Relaxed structures from a DFT study of Au on Al's site in AlN (P63mc)

They can include metastable forms and reference structures, such as a clean host or a free molecule. Learned potentials proposed many of the starting structures, and made any amorphous part.

A periodic cell (Al149AuN150, charge -2), relaxed in HSE06:
300
Lattice="15.5237 0 0 -7.7618 13.4439 0 0 0 14.9044" pbc="T T T"
Al -0.005 1.79 -0.001
Al 3.104 1.796 0.004
Al 6.213 1.79 -0.001
Al 9.32 1.793 -0.001
Al 12.411 1.793 0
Al -1.545 4.488 0.005
Al 1.554 4.48 0.004
Al 4.654 4.48 0.004
Al 7.754 4.488 0.005
Al -3.103 7.169 0.001
Al -0.002 7.161 0.005
Al 3.104 7.176 -0.001
Al 6.21 7.161 0.005
Al 9.312 7.169 0.001
Al -4.658 9.862 0.001
Al 1.548 9.865 0
Al 4.66 9.865 -0.001
Al 0.002 12.542 -0.001
Al 6.206 12.542 -0.001
Al -6.201 12.552 0.005
Al -3.114 12.552 0.005
Au 3.105 12.547 0.19
N 0 1.793 1.903
N 3.104 1.796 1.903
N 6.208 1.793 1.903
N 9.308 1.805 1.911
N 12.424 1.806 1.911
N -1.546 4.487 1.906
N 1.554 4.48 1.903
N 4.654 4.48 1.903
N 7.754 4.487 1.906
N 10.866 4.484 1.901
N -3.105 7.17 1.902
N -0.001 7.162 1.906
N 3.104 7.17 1.903
N 6.21 7.162 1.906
N 9.313 7.17 1.902
N 1.544 9.848 1.911
N 4.665 9.848 1.911
N -4.658 9.86 1.902
N -1.555 9.858 1.901
N 7.764 9.858 1.901
N -0.014 12.546 1.911
N 6.222 12.546 1.911
N -6.202 12.552 1.906
N -3.113 12.552 1.906
N 3.104 12.548 2.408
Al 1.55 0.898 2.485
Al 4.658 0.898 2.485
Al 7.771 0.891 2.485
Al 10.866 0.92 2.524
Al 13.961 0.891 2.485
Al -0.001 3.584 2.485
Al 3.104 3.586 2.487
Al 6.209 3.584 2.485
Al 9.311 3.588 2.483
Al 12.421 3.588 2.483
Al -1.553 6.274 2.488
Al 1.553 6.275 2.485
Al 4.655 6.275 2.485
Al 7.761 6.274 2.488
Al 10.866 6.273 2.482
Al -3.104 8.964 2.482
Al -0.001 8.959 2.483
Al 3.104 8.974 2.485
Al 6.21 8.959 2.483
Al 9.312 8.964 2.482
Al 1.532 11.64 2.524
Al 4.676 11.64 2.523
Al -4.658 11.652 2.488
Al -1.557 11.653 2.483
Al 7.765 11.653 2.483
N 1.555 0.898 4.385
N 4.653 0.898 4.385
N 7.758 0.899 4.39
N 13.974 0.899 4.39
N 10.866 0.967 4.439
N 0.002 3.587 4.385
N 3.104 3.586 4.386
N 6.206 3.587 4.385
N 9.307 3.602 4.385
N 12.425 3.602 4.385
N -1.555 6.275 4.387
N 1.551 6.271 4.385
N 4.657 6.271 4.385
N 7.763 6.275 4.387
N 10.866 6.278 4.383
N -0.011 8.949 4.385
N 6.219 8.949 4.385
N -3.109 8.961 4.383
N 3.104 8.959 4.39
N 9.317 8.961 4.383
N -4.658 11.65 4.387
N -1.57 11.65 4.385
N 1.491 11.617 4.438
N 4.718 11.617 4.438
N 7.779 11.65 4.385
Al 3.104 12.548 4.829
Al 0 1.793 4.967
Al 3.104 1.793 4.971
Al 6.208 1.793 4.967
Al 9.307 1.809 4.98
Al 12.425 1.809 4.98
Al -1.551 4.486 4.969
Al 1.552 4.482 4.971
Al 4.656 4.482 4.971
Al 7.759 4.486 4.969
Al 10.866 4.484 4.966
Al -3.106 7.171 4.969
Al -0.003 7.167 4.969
Al 3.104 7.17 4.967
Al 6.211 7.167 4.969
Al 9.315 7.171 4.969
Al 1.541 9.845 4.98
Al 4.667 9.845 4.98
Al -4.658 9.858 4.97
Al -1.555 9.858 4.965
Al 7.763 9.858 4.965
Al -6.206 12.548 4.969
Al -3.11 12.548 4.969
Al -0.018 12.546 4.98
Al 6.226 12.546 4.98
N 3.104 12.548 6.805
N 0.008 1.798 6.863
N 3.104 1.794 6.869
N 6.2 1.798 6.863
N 9.301 1.804 6.872
N 12.431 1.804 6.872
N -1.549 4.485 6.867
N 1.553 4.481 6.869
N 4.655 4.481 6.869
N 7.758 4.485 6.867
N 10.866 4.486 6.864
N -3.106 7.171 6.869
N -0.002 7.166 6.867
N 3.104 7.161 6.863
N 6.21 7.166 6.867
N 9.314 7.171 6.869
N 1.548 9.842 6.872
N 4.66 9.842 6.872
N -4.658 9.859 6.869
N -1.557 9.857 6.864
N 7.765 9.857 6.864
N -6.205 12.55 6.867
N -3.11 12.55 6.867
N -0.017 12.554 6.872
N 6.225 12.554 6.872
Al 7.755 0.9 7.447
Al 10.866 0.886 7.41
Al 13.977 0.9 7.447
Al 3.104 8.956 7.447
Al 1.561 11.657 7.41
Al 4.647 11.657 7.41
Al 1.552 0.897 7.455
Al 4.656 0.897 7.455
Al 0 3.586 7.455
Al 3.104 3.586 7.456
Al 6.209 3.586 7.455
Al 9.313 3.59 7.453
Al 12.419 3.59 7.453
Al -1.553 6.274 7.457
Al 1.552 6.274 7.455
Al 4.657 6.274 7.455
Al 7.761 6.274 7.457
Al 10.866 6.274 7.457
Al -3.105 8.963 7.457
Al -0.004 8.961 7.453
Al 6.212 8.961 7.453
Al 9.313 8.963 7.457
Al -4.658 11.652 7.457
Al -1.557 11.65 7.453
Al 7.765 11.65 7.453
N 7.752 0.902 9.332
N 10.866 0.898 9.313
N 13.98 0.902 9.332
N 9.314 3.595 9.343
N 12.418 3.595 9.344
N -0.009 8.959 9.343
N 3.104 8.952 9.332
N 6.217 8.959 9.344
N -1.561 11.647 9.343
N 7.769 11.647 9.344
N 1.55 11.651 9.313
N 4.658 11.651 9.313
N 1.553 0.897 9.351
N 4.655 0.897 9.351
N 0 3.587 9.351
N 3.104 3.586 9.353
N 6.208 3.587 9.351
N -1.554 6.275 9.353
N 1.551 6.273 9.351
N 4.657 6.273 9.351
N 7.762 6.275 9.353
N 10.866 6.275 9.355
N -3.106 8.963 9.355
N 9.314 8.963 9.355
N -4.658 11.651 9.353
Al -0.003 1.792 9.94
Al 3.104 1.792 9.941
Al 6.211 1.792 9.94
Al 9.313 1.791 9.913
Al 12.419 1.791 9.913
Al -1.555 4.48 9.942
Al 1.55 4.483 9.941
Al 4.658 4.483 9.941
Al 7.764 4.48 9.942
Al 10.866 4.478 9.945
Al -3.105 7.17 9.944
Al -0.001 7.173 9.942
Al 3.104 7.173 9.94
Al 6.209 7.173 9.942
Al 9.313 7.17 9.944
Al -4.658 9.86 9.944
Al -1.55 9.861 9.945
Al 1.554 9.86 9.913
Al 4.654 9.86 9.913
Al 7.758 9.861 9.945
Al -6.212 12.547 9.942
Al -3.103 12.547 9.942
Al 0.001 12.55 9.913
Al 3.104 12.548 9.912
Al 6.207 12.55 9.913
N 0.005 1.796 11.834
N 3.104 1.794 11.837
N 6.203 1.796 11.834
N 9.296 1.799 11.791
N 12.435 1.798 11.791
N -1.552 4.483 11.835
N 1.552 4.482 11.837
N 4.656 4.482 11.837
N 7.76 4.483 11.835
N 10.866 4.478 11.841
N -3.106 7.171 11.84
N -0.001 7.169 11.835
N 3.104 7.164 11.834
N 6.209 7.169 11.835
N 9.314 7.171 11.84
N 1.556 9.842 11.791
N 4.653 9.842 11.791
N -4.658 9.859 11.84
N -1.55 9.861 11.841
N 7.758 9.861 11.841
N -6.209 12.549 11.835
N -3.107 12.549 11.835
N 3.104 12.548 11.793
N -0.014 12.56 11.791
N 6.222 12.56 11.791
Al 1.55 0.896 12.425
Al 4.658 0.896 12.425
Al 7.769 0.892 12.412
Al 10.866 0.904 12.405
Al 13.963 0.892 12.412
Al -0.002 3.584 12.425
Al 3.104 3.586 12.424
Al 6.211 3.584 12.425
Al 9.313 3.569 12.433
Al 12.419 3.569 12.433
Al -1.551 6.273 12.427
Al 1.552 6.277 12.425
Al 4.656 6.277 12.425
Al 7.759 6.273 12.427
Al 10.866 6.269 12.43
Al -3.101 8.966 12.43
Al 0.014 8.971 12.433
Al 3.104 8.972 12.412
Al 6.194 8.971 12.433
Al 9.309 8.966 12.43
Al 1.545 11.648 12.405
Al 4.663 11.648 12.404
Al -4.658 11.654 12.427
Al -1.539 11.66 12.433
Al 7.747 11.661 12.433
N 10.866 1.184 14.198
N 1.302 11.508 14.198
N 4.906 11.508 14.198
N 1.558 0.903 14.323
N 4.651 0.903 14.323
N 7.751 0.903 14.311
N 13.981 0.903 14.311
N 0.007 3.588 14.323
N 3.104 3.586 14.321
N 6.201 3.588 14.323
N 9.285 3.617 14.326
N 12.447 3.617 14.326
N -1.551 6.273 14.323
N 1.554 6.266 14.323
N 4.654 6.266 14.323
N 7.76 6.273 14.323
N 10.866 6.276 14.325
N -0.014 8.922 14.326
N 6.222 8.922 14.326
N -3.106 8.962 14.325
N 3.104 8.951 14.311
N 9.315 8.962 14.325
N -4.658 11.654 14.323
N -1.595 11.661 14.326
N 7.803 11.661 14.326
Al 10.866 4.468 14.899
Al -1.541 9.866 14.899
Al 7.749 9.866 14.898

A periodic cell (Al149AuN150, net moment 2 μB), relaxed in DD-r2SCAN (23.6% exact exchange):
300
Lattice="15.468 0 0 -7.734 13.3956 0 0 0 14.8518" pbc="T T T"
Al 0.013 1.794 0
Al 3.093 1.795 0.001
Al 6.173 1.794 0
Al 9.241 1.798 0.013
Al 12.412 1.798 0.013
Al -1.543 4.467 0.001
Al 1.549 4.47 0
Al 4.636 4.47 0
Al 7.729 4.467 0.001
Al -3.096 7.14 -0.001
Al -0.01 7.13 0.002
Al 6.196 7.13 0.002
Al 9.282 7.14 -0.001
Al 1.51 9.792 0.005
Al 4.677 9.792 0.004
Al -6.163 12.508 0.004
Al -3.118 12.508 0.004
Al -0.08 12.512 0.014
Al 6.266 12.512 0.013
N 0.002 1.789 1.893
N 3.093 1.792 1.892
N 6.184 1.789 1.893
N 9.275 1.785 1.897
N 12.379 1.785 1.897
N -1.546 4.464 1.893
N 1.547 4.469 1.891
N 4.638 4.469 1.891
N 7.732 4.464 1.893
N 10.827 4.46 1.892
N -3.095 7.141 1.891
N -0.003 7.14 1.894
N 6.189 7.14 1.894
N 9.281 7.141 1.891
N 3.093 7.15 1.89
N -4.641 9.824 1.892
N -1.551 9.824 1.892
N 1.538 9.822 1.895
N 4.648 9.821 1.895
N 7.737 9.824 1.892
N -6.18 12.508 1.897
N -3.102 12.508 1.897
N -0.019 12.505 1.903
N 6.205 12.505 1.903
N 3.093 12.499 2.101
Al 1.549 0.896 2.478
Al 4.636 0.896 2.478
Al 7.727 0.893 2.486
Al 10.827 0.924 2.502
Al 13.927 0.893 2.486
Al 0.002 3.575 2.477
Al 3.093 3.576 2.477
Al 6.184 3.575 2.477
Al 9.277 3.575 2.479
Al 12.377 3.575 2.479
Al -1.549 6.25 2.477
Al 7.735 6.25 2.477
Al 10.827 6.248 2.474
Al 1.547 6.254 2.475
Al 4.639 6.254 2.475
Al -3.097 8.928 2.474
Al -0.009 8.925 2.477
Al 3.093 8.937 2.477
Al 6.195 8.925 2.477
Al 9.283 8.928 2.474
Al -4.641 11.608 2.481
Al -1.562 11.607 2.482
Al 1.507 11.596 2.503
Al 4.678 11.596 2.502
Al 7.748 11.607 2.482
N 1.548 0.895 4.368
N 4.638 0.895 4.368
N 7.731 0.894 4.375
N 10.827 0.904 4.388
N 13.923 0.894 4.375
N 0.001 3.574 4.367
N 3.093 3.575 4.367
N 6.185 3.574 4.367
N 9.279 3.572 4.369
N 12.375 3.572 4.369
N 10.827 6.249 4.365
N -1.549 6.25 4.367
N 1.546 6.253 4.366
N 4.639 6.253 4.366
N 7.734 6.25 4.367
N -3.096 8.928 4.365
N -0.004 8.928 4.368
N 3.093 8.933 4.369
N 6.19 8.928 4.368
N 9.282 8.928 4.365
N -4.641 11.608 4.37
N -1.553 11.608 4.372
N 1.532 11.604 4.39
N 4.654 11.604 4.389
N 7.739 11.608 4.372
Al 3.093 12.501 4.947
Al 0.003 1.789 4.952
Al 3.093 1.789 4.952
Al 6.183 1.789 4.952
Al 9.276 1.79 4.962
Al 12.378 1.79 4.962
Al -1.546 4.466 4.952
Al 1.547 4.468 4.951
Al 4.639 4.468 4.951
Al 7.732 4.466 4.952
Al 10.827 4.465 4.951
Al -3.095 7.143 4.951
Al -0.002 7.143 4.951
Al 3.093 7.145 4.95
Al 6.188 7.143 4.951
Al 9.281 7.143 4.951
Al -4.641 9.821 4.951
Al -1.551 9.821 4.952
Al 1.542 9.818 4.959
Al 4.643 9.818 4.959
Al 7.737 9.821 4.952
Al -6.184 12.504 4.953
Al -3.098 12.504 4.953
Al -0.01 12.503 4.961
Al 6.196 12.503 4.961
N 0.003 1.789 6.84
N 3.093 1.789 6.842
N 6.183 1.789 6.841
N 9.279 1.787 6.849
N 12.375 1.787 6.849
N -1.547 4.465 6.841
N 1.547 4.467 6.841
N 4.639 4.467 6.841
N 7.733 4.465 6.841
N 10.827 4.465 6.841
N -3.095 7.143 6.842
N -0.001 7.143 6.841
N 3.093 7.144 6.84
N 6.187 7.143 6.841
N 9.281 7.143 6.842
N -4.641 9.822 6.842
N -1.55 9.822 6.84
N 1.544 9.82 6.847
N 4.641 9.82 6.847
N 7.736 9.822 6.84
N -6.185 12.505 6.841
N -3.097 12.505 6.841
N -0.005 12.503 6.849
N 3.093 12.501 6.842
N 6.191 12.503 6.849
Al 1.548 0.895 7.426
Al 4.638 0.895 7.426
Al 7.728 0.896 7.424
Al 10.827 0.891 7.427
Al 13.926 0.896 7.423
Al 0.001 3.574 7.426
Al 3.093 3.574 7.426
Al 6.185 3.574 7.426
Al 9.28 3.575 7.426
Al 12.374 3.575 7.426
Al -1.548 6.251 7.426
Al 1.546 6.252 7.426
Al 4.64 6.252 7.426
Al 7.734 6.251 7.426
Al 10.827 6.251 7.427
Al -3.095 8.929 7.427
Al -0.005 8.928 7.426
Al 3.093 8.927 7.425
Al 6.191 8.928 7.426
Al 9.281 8.929 7.427
Al -4.641 11.609 7.425
Al -1.553 11.607 7.424
Al 1.545 11.609 7.424
Al 4.641 11.609 7.424
Al 7.739 11.607 7.424
N 1.548 0.895 9.315
N 4.638 0.895 9.315
N 7.727 0.898 9.308
N 10.827 0.889 9.322
N 13.927 0.898 9.308
N 0.001 3.575 9.316
N 3.093 3.575 9.316
N 6.185 3.575 9.316
N 9.28 3.575 9.314
N 12.374 3.575 9.314
N 10.827 6.25 9.318
N -1.549 6.251 9.316
N 1.546 6.253 9.316
N 4.64 6.253 9.316
N 7.735 6.251 9.316
N -3.095 8.929 9.317
N -0.006 8.928 9.314
N 3.093 8.928 9.312
N 6.192 8.928 9.314
N 9.281 8.929 9.317
N -4.641 11.608 9.314
N -1.555 11.606 9.31
N 1.544 11.609 9.318
N 4.642 11.609 9.318
N 7.741 11.606 9.31
Al 0.003 1.789 9.9
Al 3.093 1.788 9.9
Al 6.183 1.789 9.9
Al 9.273 1.788 9.889
Al 12.381 1.788 9.889
Al -1.547 4.466 9.9
Al 1.547 4.468 9.901
Al 4.639 4.468 9.901
Al 7.733 4.466 9.9
Al 10.827 4.464 9.902
Al -3.095 7.143 9.902
Al -0.002 7.143 9.9
Al 3.093 7.145 9.902
Al 6.188 7.143 9.9
Al 9.281 7.143 9.902
Al -4.641 9.823 9.901
Al -1.55 9.824 9.902
Al 1.543 9.817 9.891
Al 4.643 9.817 9.891
Al 7.736 9.824 9.902
Al -6.185 12.504 9.899
Al -3.097 12.504 9.899
Al -0.012 12.507 9.885
Al 3.093 12.496 9.9
Al 6.198 12.507 9.884
N 0.006 1.791 11.79
N 3.093 1.792 11.791
N 6.18 1.791 11.79
N 9.269 1.787 11.775
N 12.385 1.787 11.775
N -1.546 4.464 11.79
N 1.547 4.469 11.792
N 4.639 4.469 11.792
N 7.732 4.464 11.79
N 10.827 4.46 11.794
N -3.095 7.142 11.793
N -0.003 7.14 11.789
N 3.093 7.146 11.794
N 6.189 7.14 11.789
N 9.281 7.142 11.793
N -4.641 9.823 11.792
N -1.55 9.825 11.793
N 1.541 9.81 11.775
N 4.645 9.81 11.775
N 7.736 9.825 11.793
N -6.181 12.507 11.786
N -3.101 12.507 11.786
N -0.025 12.514 11.763
N 3.093 12.489 11.812
N 6.211 12.514 11.763
Al 10.827 0.905 12.326
Al 1.5 11.598 12.344
Al 4.686 11.598 12.344
Al 1.55 0.895 12.375
Al 4.636 0.895 12.375
Al 7.724 0.893 12.369
Al 13.929 0.893 12.369
Al 0.002 3.575 12.375
Al 3.093 3.576 12.375
Al 6.184 3.575 12.375
Al 9.276 3.569 12.375
Al 12.377 3.569 12.375
Al -1.549 6.249 12.375
Al 7.735 6.249 12.375
Al 10.827 6.247 12.378
Al 1.546 6.254 12.376
Al 4.64 6.254 12.376
Al -3.096 8.929 12.378
Al -0.006 8.925 12.376
Al 3.093 8.936 12.371
Al 6.192 8.925 12.376
Al 9.282 8.929 12.378
Al -4.641 11.61 12.375
Al -1.56 11.613 12.378
Al 7.746 11.613 12.378
N 10.826 1.084 14.2
N 1.274 11.506 14.195
N 4.914 11.505 14.194
N 1.554 0.898 14.268
N 4.632 0.898 14.268
N 7.714 0.897 14.265
N 13.94 0.896 14.265
N 0.005 3.577 14.268
N 3.093 3.578 14.267
N 6.181 3.577 14.268
N 9.27 3.578 14.267
N 12.384 3.578 14.267
N -1.552 6.244 14.266
N 7.738 6.244 14.266
N 10.827 6.244 14.268
N 1.547 6.255 14.268
N 4.639 6.254 14.268
N -3.1 8.923 14.268
N -0.026 8.898 14.266
N 3.093 8.945 14.268
N 6.212 8.898 14.266
N 9.287 8.923 14.268
N -4.641 11.607 14.266
N -1.607 11.611 14.267
N 7.793 11.61 14.267
Al 10.827 4.458 14.85
Al 3.093 7.151 14.849
Al -1.558 9.824 14.847
Al 7.744 9.824 14.847
Au 3.094 12.372 14.788
Al -4.641 9.822 14.85

A periodic cell (Al149AuN150, charge -1, net moment 1 μB), relaxed in DD-r2SCAN (23.6% exact exchange):
300
Lattice="15.468 0 0 -7.734 13.3956 0 0 0 14.8518" pbc="T T T"
Al 3.093 1.79 0.001
Al 9.266 1.815 0.001
Al 12.388 1.815 0.001
Al -1.536 4.477 0.004
Al 1.55 4.463 0.001
Al 4.636 4.463 0.001
Al 7.722 4.477 0.004
Al -3.093 7.144 -0.001
Al -0.005 7.129 0.004
Al 6.191 7.129 0.004
Al 9.279 7.144 -0.001
Al -4.641 9.825 -0.001
Al 1.528 9.797 0.001
Al 4.658 9.797 0.001
Al -6.172 12.507 0.004
Al -3.11 12.507 0.004
Al -0.033 12.501 0.001
Al 6.219 12.501 0.001
N 0.001 1.787 1.894
N 3.093 1.789 1.894
N 6.184 1.787 1.894
N 9.273 1.796 1.9
N 12.381 1.796 1.9
N -1.541 4.469 1.898
N 1.548 4.464 1.894
N 4.637 4.464 1.894
N 7.727 4.469 1.898
N 10.827 4.467 1.892
N -3.093 7.144 1.893
N -0.001 7.137 1.898
N 3.093 7.142 1.894
N 6.187 7.137 1.898
N 9.279 7.144 1.893
N -4.641 9.825 1.893
N -1.549 9.823 1.892
N 1.541 9.812 1.9
N 4.645 9.813 1.9
N 7.735 9.823 1.892
N -6.181 12.506 1.898
N -3.101 12.506 1.898
N -0.013 12.504 1.9
N 6.199 12.504 1.9
N 3.093 12.503 2.136
Al 1.547 0.895 2.476
Al 4.639 0.895 2.476
Al 7.735 0.892 2.476
Al 10.827 0.923 2.492
Al 13.918 0.892 2.476
Al 0.001 3.572 2.476
Al 3.093 3.572 2.477
Al 6.185 3.572 2.476
Al 9.277 3.578 2.475
Al 12.377 3.578 2.475
Al -1.548 6.252 2.479
Al 1.547 6.25 2.476
Al 4.639 6.25 2.476
Al 7.734 6.252 2.479
Al 10.827 6.251 2.472
Al -3.094 8.931 2.472
Al -0.004 8.925 2.475
Al 3.093 8.933 2.476
Al 6.19 8.925 2.475
Al 9.28 8.931 2.472
Al -4.641 11.609 2.479
Al -1.554 11.61 2.475
Al 1.52 11.595 2.492
Al 4.666 11.595 2.492
Al 7.74 11.61 2.475
N 1.548 0.894 4.368
N 4.638 0.894 4.368
N 7.732 0.894 4.371
N 10.827 0.914 4.389
N 13.922 0.894 4.371
N 0.001 3.573 4.368
N 3.093 3.572 4.369
N 6.185 3.573 4.368
N 9.278 3.578 4.369
N 12.376 3.578 4.369
N 1.546 6.25 4.368
N 4.64 6.25 4.368
N -1.549 6.252 4.37
N 7.735 6.252 4.37
N 10.827 6.253 4.365
N -3.096 8.93 4.365
N -0.005 8.926 4.369
N 3.093 8.929 4.371
N 6.191 8.926 4.369
N 9.282 8.93 4.365
N -4.641 11.608 4.37
N -1.554 11.608 4.369
N 1.528 11.599 4.389
N 4.657 11.599 4.389
N 7.74 11.608 4.369
Al 0 1.787 4.949
Al 6.185 1.787 4.949
Al 10.827 4.468 4.949
Al 3.093 7.143 4.949
Al -1.549 9.823 4.949
Al 7.735 9.823 4.949
Al 3.093 12.503 4.927
Al 3.093 1.787 4.952
Al 9.277 1.792 4.955
Al 12.377 1.792 4.955
Al -1.546 4.467 4.95
Al 1.546 4.465 4.952
Al 4.639 4.465 4.952
Al 7.732 4.467 4.95
Al -3.095 7.145 4.951
Al -0.001 7.143 4.95
Al 6.187 7.143 4.95
Al 9.281 7.145 4.951
Al -4.641 9.822 4.951
Al 1.542 9.818 4.955
Al 4.643 9.818 4.955
Al -6.186 12.503 4.95
Al -3.096 12.503 4.95
Al -0.007 12.502 4.955
Al 6.193 12.502 4.955
N 0.003 1.788 6.839
N 3.093 1.787 6.842
N 6.183 1.788 6.839
N 9.277 1.79 6.844
N 12.377 1.79 6.844
N -1.546 4.467 6.841
N 1.547 4.465 6.842
N 4.639 4.465 6.842
N 7.732 4.467 6.841
N 10.827 4.468 6.839
N -3.095 7.145 6.842
N -0.001 7.142 6.841
N 3.093 7.14 6.839
N 6.187 7.142 6.841
N 9.281 7.145 6.842
N -4.641 9.823 6.842
N -1.55 9.822 6.839
N 1.544 9.819 6.844
N 4.641 9.819 6.844
N 7.736 9.822 6.839
N -6.186 12.504 6.841
N -3.096 12.504 6.841
N -0.005 12.504 6.844
N 3.093 12.503 6.829
N 6.191 12.504 6.844
Al 1.546 0.893 7.426
Al 4.639 0.893 7.426
Al 7.73 0.895 7.421
Al 10.827 0.89 7.419
Al 13.924 0.895 7.421
Al 0 3.573 7.426
Al 3.093 3.572 7.427
Al 6.186 3.573 7.426
Al 9.28 3.575 7.424
Al 12.374 3.575 7.424
Al -1.548 6.252 7.426
Al 1.546 6.251 7.426
Al 4.64 6.251 7.426
Al 7.734 6.252 7.426
Al 10.827 6.252 7.428
Al -3.094 8.931 7.428
Al -0.003 8.929 7.424
Al 3.093 8.927 7.421
Al 6.189 8.929 7.424
Al 9.28 8.931 7.428
Al -4.641 11.609 7.426
Al -1.55 11.608 7.424
Al 1.549 11.611 7.419
Al 4.637 11.611 7.419
Al 7.736 11.608 7.424
N 1.547 0.893 9.315
N 4.639 0.893 9.315
N 7.728 0.897 9.304
N 10.827 0.892 9.311
N 13.926 0.897 9.304
N 0 3.573 9.315
N 3.093 3.572 9.317
N 6.186 3.573 9.315
N 9.28 3.578 9.31
N 12.373 3.578 9.31
N -1.548 6.252 9.315
N 1.546 6.25 9.315
N 4.64 6.25 9.315
N 7.734 6.252 9.315
N 10.827 6.252 9.319
N -3.095 8.93 9.319
N -0.006 8.928 9.31
N 3.093 8.924 9.304
N 6.192 8.928 9.31
N 9.28 8.93 9.319
N -4.641 11.609 9.315
N -1.552 11.607 9.31
N 1.547 11.61 9.311
N 4.639 11.61 9.311
N 7.738 11.607 9.31
Al 0 1.786 9.902
Al 3.093 1.786 9.902
Al 6.186 1.786 9.902
Al 9.275 1.788 9.889
Al 12.378 1.788 9.889
Al -1.548 4.466 9.902
Al 1.546 4.466 9.902
Al 4.64 4.466 9.902
Al 7.734 4.466 9.902
Al 10.827 4.464 9.906
Al -3.094 7.144 9.904
Al -0.001 7.145 9.902
Al 3.093 7.144 9.902
Al 6.187 7.145 9.902
Al 9.28 7.144 9.904
Al -4.641 9.824 9.904
Al -1.546 9.824 9.906
Al 1.547 9.818 9.889
Al 4.639 9.818 9.889
Al 7.732 9.824 9.906
Al -6.188 12.502 9.902
Al -3.094 12.502 9.902
Al -0.005 12.506 9.889
Al 3.093 12.503 9.911
Al 6.191 12.506 9.889
N 0.005 1.789 11.79
N 3.093 1.787 11.791
N 6.181 1.789 11.79
N 9.263 1.796 11.764
N 12.391 1.796 11.764
N -1.544 4.468 11.789
N 1.547 4.465 11.791
N 4.639 4.465 11.791
N 7.73 4.468 11.789
N 10.827 4.463 11.796
N -3.094 7.144 11.794
N -0.001 7.14 11.789
N 3.093 7.138 11.79
N 6.187 7.14 11.789
N 9.28 7.144 11.794
N -4.641 9.824 11.794
N -1.546 9.825 11.796
N 1.547 9.804 11.764
N 4.639 9.804 11.764
N 7.732 9.825 11.796
N -6.184 12.505 11.789
N -3.098 12.505 11.789
N -0.017 12.513 11.764
N 3.093 12.503 11.812
N 6.203 12.513 11.764
Al 1.547 0.893 12.377
Al 4.639 0.893 12.377
Al 7.734 0.893 12.371
Al 10.827 0.928 12.367
Al 13.92 0.893 12.371
Al -0.001 3.573 12.377
Al 3.093 3.572 12.376
Al 6.186 3.573 12.377
Al 9.275 3.57 12.385
Al 12.378 3.57 12.385
Al 10.827 6.249 12.381
Al -1.546 6.251 12.379
Al 1.546 6.251 12.377
Al 4.64 6.251 12.377
Al 7.732 6.251 12.379
Al -3.093 8.932 12.381
Al 0.004 8.928 12.385
Al 3.093 8.932 12.371
Al 6.182 8.928 12.385
Al 9.278 8.932 12.381
Al -4.641 11.611 12.379
Al -1.548 11.615 12.385
Al 1.516 11.593 12.367
Al 4.669 11.593 12.367
Al 7.734 11.615 12.385
N 10.827 1.198 14.184
N 1.282 11.457 14.184
N 4.904 11.457 14.184
N 1.552 0.898 14.27
N 4.634 0.898 14.27
N 7.722 0.9 14.264
N 13.932 0.9 14.264
N 0.006 3.575 14.27
N 3.093 3.572 14.268
N 6.179 3.575 14.27
N 9.251 3.613 14.272
N 12.403 3.613 14.272
N 1.547 6.244 14.27
N 4.639 6.244 14.27
N -1.547 6.251 14.269
N 7.733 6.251 14.269
N 10.827 6.255 14.27
N -3.097 8.929 14.27
N -0.022 8.885 14.272
N 3.093 8.917 14.264
N 6.208 8.885 14.272
N 9.283 8.929 14.27
N -4.641 11.61 14.269
N -1.598 11.614 14.272
N 7.783 11.614 14.272
Al 10.827 4.461 14.845
Al -1.544 9.826 14.845
Al 7.729 9.826 14.845
Au 3.093 12.503 14.842
Al 0.002 1.788 14.85
Al 6.184 1.788 14.85
Al 3.093 7.141 14.85
